Relaxed structures: P6222 CrSi2(10-10) on Pnma Sb2S3(100)

3 cells of CrSi2(10-10) on 2 of Sb2S3(100), with [1-21-3] along [010]; the film is strained by +4.5% and −0.2% in the plane and −0.4% along its normal. The learned potential PET-MAD placed the film on the substrate, for up to three pairs of terminations. DFT then relaxed up to 6 Å on each side of the interface, with the rest of the substrate held and the rest of the film rigid, and the same atoms of each slab alone.

The interface (54 Cr, 48 S, 32 Sb and 108 Si atoms), relaxed in r2SCAN+rVV10:
242
Lattice="7.6777 0 0 0 11.2201 0 0 0 60.48" pbc="T T F"
S 0.951 2.081 7.656
S 4.79 2.081 7.656
Sb 2.872 0.428 8.346
Sb 6.71 0.428 8.346
S 2.871 4.945 8.397
S 6.71 4.945 8.397
S 0.956 9.772 9.473
S 4.794 9.772 9.473
Sb 0.952 3.829 9.584
Sb 4.791 3.829 9.584
Sb 2.875 7.598 10.334
Sb 6.714 7.598 10.334
S 2.875 1.307 10.616
S 6.713 1.307 10.616
S 0.954 6.249 11.368
S 4.793 6.249 11.368
Sb 0.949 10.801 11.709
Sb 4.788 10.801 11.709
S 2.873 9.023 12.384
S 6.712 9.023 12.384
S 0.96 3.47 13.387
S 4.799 3.47 13.387
Sb 2.879 5.224 14.039
Sb 6.718 5.224 14.039
S 2.879 0.681 14.311
S 6.718 0.681 14.311
S 0.96 6.979 15.159
S 4.799 6.979 15.159
Sb 0.96 1.948 15.404
Sb 4.799 1.948 15.404
Sb 2.879 9.272 16.06
Sb 6.718 9.272 16.06
S 2.879 4.241 16.305
S 6.718 4.241 16.305
S 0.96 10.539 17.153
S 4.799 10.539 17.153
Sb 0.96 5.997 17.425
Sb 4.799 5.997 17.425
S 2.879 7.751 18.077
S 6.718 7.751 18.077
S 0.96 2.14 19.108
S 4.799 2.14 19.108
Sb 2.879 0.387 19.76
Sb 6.718 0.387 19.76
S 2.879 4.929 20.032
S 6.718 4.929 20.032
S 0.96 9.851 20.881
S 4.799 9.851 20.881
Sb 0.96 3.662 21.126
Sb 4.799 3.662 21.126
Sb 2.879 7.558 21.781
Sb 6.718 7.558 21.781
S 2.879 1.369 22.026
S 6.718 1.369 22.026
S 0.96 6.291 22.875
S 4.799 6.291 22.875
Sb 0.96 10.834 23.147
Sb 4.799 10.834 23.147
S 2.879 9.08 23.799
S 6.718 9.08 23.799
S 0.883 3.449 24.771
S 4.671 3.443 24.935
Sb 2.745 5.074 25.488
Sb 6.759 5.359 25.712
S 2.781 0.666 25.791
S 6.596 0.737 25.872
S 4.7 6.85 26.621
Sb 5.429 9.303 26.704
S 0.8 6.891 26.827
Sb 0.857 2.092 26.896
Sb 4.829 2.132 27.021
Sb 2.647 9.995 27.405
S 2.789 4.098 27.797
S 6.609 3.988 27.888
S 0.292 0.392 29.102
Sb 1.239 5.877 29.103
Sb 5.065 6.56 29.148
S 5.994 8.901 29.089
S 3.616 11.155 29.418
S 1.734 8.561 30.049
Cr 6.819 5.025 30.443
Cr 1.843 1.107 30.593
Cr 4.082 8.759 30.552
Si 0.551 10.36 30.957
Si 5.781 2.964 31.122
Si 3.137 6.421 31.165
Si 0.533 3.056 31.438
Si 3.408 2.516 31.686
Si 5.953 9.952 31.725
Si 0.765 6.215 31.822
Si 5.576 6.77 31.765
Si 2.926 10.586 31.784
Cr 7.01 0.965 32.396
Cr 4.483 4.659 32.407
Cr 1.92 8.345 32.379
Si 2.106 4.375 32.927
Si 7.226 8.189 32.923
Si 4.694 0.603 32.992
Si 1.703 1.251 32.974
Si 6.838 4.869 32.961
Si 4.262 8.687 32.967
Si 5.769 2.757 33.576
Si 3.21 6.52 33.635
Si 0.66 10.285 33.563
Cr 3.429 2.464 34.242
Cr 0.451 3.103 34.22
Cr 5.556 6.857 34.232
Cr 0.858 6.198 34.263
Cr 5.971 9.957 34.251
Cr 2.995 10.561 34.257
Si 7.054 0.924 34.818
Si 4.498 4.647 34.826
Si 1.917 8.395 34.86
Si 4.701 0.612 35.506
Si 1.727 1.224 35.51
Si 2.141 4.346 35.487
Si 6.843 4.967 35.508
Si 7.251 8.091 35.486
Si 4.282 8.701 35.512
Cr 5.779 2.789 36.11
Cr 3.217 6.529 36.118
Cr 0.659 10.267 36.108
Si 3.432 2.499 36.731
Si 0.44 3.078 36.731
Si 0.873 6.239 36.731
Si 5.558 6.818 36.731
Si 5.992 9.979 36.731
Si 2.999 10.558 36.731
Si 7.053 0.922 37.364
Si 4.494 4.662 37.364
Si 1.935 8.402 37.364
Cr 4.706 0.599 37.99
Cr 1.721 1.24 37.989
Cr 2.147 4.339 37.99
Cr 6.84 4.98 37.989
Cr 7.266 8.079 37.99
Cr 4.281 8.72 37.989
Si 5.773 2.791 38.597
Si 3.214 6.531 38.597
Si 0.655 10.271 38.597
Si 3.416 2.477 39.264
Si 0.454 3.101 39.265
Si 0.857 6.217 39.264
Si 5.573 6.841 39.265
Si 5.976 9.957 39.264
Si 3.014 10.581 39.265
Cr 7.054 0.919 39.875
Cr 4.495 4.659 39.875
Cr 1.936 8.399 39.875
Si 4.712 0.629 40.492
Si 1.719 1.208 40.493
Si 2.153 4.369 40.492
Si 6.838 4.948 40.493
Si 7.271 8.109 40.492
Si 4.278 8.688 40.493
Si 5.773 2.792 41.125
Si 3.214 6.532 41.125
Si 0.655 10.272 41.125
Cr 3.427 2.469 41.752
Cr 0.442 3.11 41.751
Cr 0.868 6.209 41.752
Cr 5.56 6.85 41.751
Cr 5.986 9.95 41.752
Cr 3.001 10.59 41.751
Si 7.053 0.921 42.358
Si 4.494 4.661 42.358
Si 1.934 8.401 42.358
Si 4.696 0.607 43.026
Si 1.734 1.231 43.026
Si 2.137 4.347 43.026
Si 6.852 4.971 43.026
Si 7.255 8.087 43.026
Si 4.293 8.711 43.026
Cr 5.775 2.789 43.637
Cr 3.216 6.529 43.637
Cr 0.656 10.269 43.637
Si 3.432 2.499 44.254
Si 0.44 3.078 44.254
Si 0.873 6.239 44.254
Si 5.558 6.818 44.254
Si 5.992 9.979 44.254
Si 2.999 10.558 44.254
Si 7.053 0.922 44.887
Si 4.494 4.662 44.887
Si 1.935 8.402 44.887
Cr 4.706 0.599 45.513
Cr 1.721 1.24 45.512
Cr 2.147 4.339 45.513
Cr 6.84 4.98 45.512
Cr 7.266 8.079 45.513
Cr 4.281 8.72 45.512
Si 5.773 2.791 46.12
Si 3.214 6.531 46.12
Si 0.655 10.271 46.12
Si 3.416 2.477 46.787
Si 0.454 3.101 46.788
Si 0.857 6.217 46.787
Si 5.573 6.841 46.788
Si 5.976 9.957 46.787
Si 3.014 10.581 46.788
Cr 7.054 0.919 47.398
Cr 4.495 4.659 47.398
Cr 1.936 8.399 47.398
Si 4.707 0.631 48.028
Si 1.725 1.208 48.033
Si 2.148 4.371 48.028
Si 6.843 4.948 48.033
Si 7.266 8.111 48.028
Si 4.284 8.688 48.033
Si 5.774 2.789 48.656
Si 3.215 6.529 48.656
Si 0.656 10.269 48.656
Cr 0.448 3.108 49.249
Cr 5.567 6.848 49.249
Cr 3.007 10.588 49.249
Cr 3.427 2.469 49.259
Cr 0.868 6.209 49.259
Cr 5.986 9.949 49.259
Si 7.061 0.915 49.916
Si 4.502 4.655 49.916
Si 1.942 8.396 49.916
Si 4.693 0.599 50.561
Si 1.739 1.253 50.576
Si 2.133 4.339 50.561
Si 6.857 4.993 50.576
Si 7.252 8.079 50.561
Si 4.298 8.733 50.576
Cr 5.785 2.826 51.096
Cr 3.226 6.566 51.096
Cr 0.667 10.307 51.096
Si 3.467 2.494 51.922
Si 0.381 3.161 51.879
Si 0.908 6.234 51.922
Si 5.5 6.901 51.879
Si 6.026 9.974 51.922
Si 2.941 10.641 51.879
Si 7.02 0.952 52.428
Si 4.461 4.692 52.428
Si 1.902 8.432 52.428
Cr 4.73 0.656 52.847
Cr 2.171 4.396 52.847
Cr 7.289 8.136 52.847

The strained slab of P6222 CrSi2(10-10) alone (54 Cr and 108 Si atoms), relaxed in r2SCAN+rVV10:
162
Lattice="7.6777 0 0 0 11.2201 0 0 0 35.84" pbc="T T F"
Cr 1.609 1.197 6.858
Cr 6.728 4.937 6.858
Cr 4.168 8.677 6.858
Si 5.703 2.892 7.206
Si 3.144 6.632 7.206
Si 0.585 10.372 7.206
Si 0.386 3.053 7.771
Si 5.504 6.793 7.771
Si 2.945 10.533 7.771
Si 3.303 2.521 7.861
Si 0.744 6.261 7.861
Si 5.862 10.001 7.861
Cr 6.973 0.914 8.553
Cr 4.413 4.654 8.553
Cr 1.854 8.395 8.553
Si 4.641 0.618 9.157
Si 1.686 1.179 9.163
Si 2.081 4.358 9.157
Si 6.805 4.919 9.163
Si 7.2 8.098 9.157
Si 4.246 8.659 9.163
Si 5.725 2.76 9.715
Si 3.166 6.5 9.715
Si 0.606 10.24 9.715
Cr 3.386 2.451 10.411
Cr 0.401 3.079 10.387
Cr 0.827 6.191 10.411
Cr 5.52 6.819 10.387
Cr 5.946 9.931 10.411
Cr 2.961 10.559 10.387
Si 7.014 0.897 10.982
Si 4.455 4.637 10.982
Si 1.896 8.377 10.982
Si 4.666 0.592 11.666
Si 1.69 1.202 11.673
Si 2.107 4.332 11.666
Si 6.808 4.942 11.673
Si 7.225 8.072 11.666
Si 4.249 8.682 11.673
Cr 5.742 2.773 12.279
Cr 3.183 6.513 12.279
Cr 0.624 10.253 12.279
Si 3.396 2.48 12.892
Si 0.403 3.059 12.892
Si 0.837 6.22 12.892
Si 5.522 6.799 12.892
Si 5.955 9.96 12.892
Si 2.962 10.539 12.892
Si 7.017 0.903 13.525
Si 4.457 4.643 13.525
Si 1.898 8.383 13.525
Cr 1.685 1.22 14.15
Cr 6.803 4.96 14.15
Cr 4.244 8.7 14.15
Cr 4.67 0.58 14.151
Cr 2.111 4.32 14.151
Cr 7.229 8.06 14.151
Si 5.737 2.772 14.758
Si 3.178 6.512 14.758
Si 0.618 10.252 14.758
Si 3.38 2.458 15.425
Si 0.418 3.082 15.425
Si 0.821 6.198 15.425
Si 5.537 6.822 15.425
Si 5.939 9.938 15.425
Si 2.977 10.562 15.425
Cr 7.018 0.9 16.036
Cr 4.459 4.64 16.036
Cr 1.9 8.38 16.036
Si 4.676 0.61 16.653
Si 1.683 1.189 16.654
Si 2.117 4.35 16.653
Si 6.801 4.929 16.654
Si 7.235 8.09 16.653
Si 4.242 8.669 16.654
Si 5.737 2.773 17.286
Si 3.178 6.513 17.286
Si 0.619 10.253 17.286
Cr 3.391 2.45 17.913
Cr 0.406 3.091 17.911
Cr 0.831 6.19 17.913
Cr 5.524 6.83 17.911
Cr 5.95 9.93 17.913
Cr 2.965 10.57 17.911
Si 7.017 0.902 18.519
Si 4.457 4.642 18.519
Si 1.898 8.382 18.519
Si 4.66 0.588 19.186
Si 1.698 1.212 19.187
Si 2.1 4.328 19.186
Si 6.816 4.952 19.187
Si 7.219 8.068 19.186
Si 4.257 8.692 19.187
Cr 5.739 2.77 19.797
Cr 3.179 6.51 19.797
Cr 0.62 10.25 19.797
Si 3.396 2.48 20.415
Si 0.403 3.059 20.415
Si 0.837 6.22 20.415
Si 5.522 6.799 20.415
Si 5.955 9.96 20.415
Si 2.962 10.539 20.415
Si 7.017 0.903 21.047
Si 4.457 4.643 21.047
Si 1.898 8.383 21.047
Cr 4.67 0.58 21.674
Cr 1.685 1.22 21.673
Cr 2.111 4.32 21.674
Cr 6.803 4.96 21.673
Cr 7.229 8.06 21.674
Cr 4.244 8.7 21.673
Si 5.737 2.772 22.28
Si 3.178 6.512 22.28
Si 0.618 10.252 22.28
Si 3.38 2.458 22.948
Si 0.418 3.082 22.948
Si 0.821 6.198 22.948
Si 5.537 6.822 22.948
Si 5.939 9.938 22.948
Si 2.977 10.562 22.948
Cr 7.018 0.9 23.559
Cr 4.459 4.64 23.559
Cr 1.9 8.38 23.559
Si 4.671 0.612 24.189
Si 1.688 1.189 24.194
Si 2.111 4.352 24.189
Si 6.807 4.929 24.194
Si 7.23 8.092 24.189
Si 4.247 8.669 24.194
Si 5.738 2.77 24.817
Si 3.179 6.51 24.817
Si 0.62 10.25 24.817
Cr 3.391 2.45 25.42
Cr 0.412 3.089 25.41
Cr 0.831 6.19 25.42
Cr 5.53 6.829 25.41
Cr 5.95 9.93 25.42
Cr 2.971 10.569 25.41
Si 7.025 0.896 26.076
Si 4.465 4.636 26.076
Si 1.906 8.376 26.076
Si 4.656 0.58 26.722
Si 1.703 1.234 26.737
Si 2.097 4.32 26.722
Si 6.821 4.974 26.737
Si 7.216 8.06 26.722
Si 4.262 8.714 26.737
Cr 5.749 2.807 27.256
Cr 3.19 6.547 27.256
Cr 0.63 10.287 27.256
Si 0.345 3.142 28.039
Si 5.463 6.882 28.039
Si 2.904 10.622 28.039
Si 3.431 2.475 28.083
Si 0.872 6.215 28.083
Si 5.99 9.955 28.083
Si 6.984 0.933 28.589
Si 4.425 4.673 28.589
Si 1.865 8.413 28.589
Cr 4.694 0.637 29.008
Cr 2.135 4.377 29.008
Cr 7.253 8.117 29.008
